Relaxed crystal structures

YZr3Ir2 (Fd-3m), relaxed in r2SCAN:
{"group": "Fd-3m", "origin": 2, "cell": {"a": 12.743}, "sites": [["Y", "16c", 0, 0, 0], ["Ir", "32e", 0.2307, 0.2307, 0.2307], ["Zr", "48f", 0.4402, 0.125, 0.125]]}

LuZr5Ge4 (P4/m), relaxed in r2SCAN:
{"group": "P4/m", "cell": {"a": 7.265, "c": 3.767}, "sites": [["Lu", "1a", 0, 0, 0], ["Zr", "1c", 0.5, 0.5, 0], ["Zr", "4k", 0.1744, 0.336, 0.5], ["Ge", "4j", 0.1298, 0.6286, 0]]}

LuZr5Ge4 (Amm2), relaxed in r2SCAN:
{"group": "Amm2", "cell": {"a": 3.798, "b": 10.22, "c": 10.274}, "sites": [["Lu", "2b", 0.5, 0, 0.174], ["Zr", "2b", 0.5, 0, 0.8306], ["Zr", "4e", 0.5, 0.3295, 0.0041], ["Zr", "4d", 0, 0.2518, 0.2541], ["Ge", "2a", 0, 0, 0.3765], ["Ge", "2a", 0, 0, 0.6324], ["Ge", "4d", 0, 0.1316, 0.0007]]}
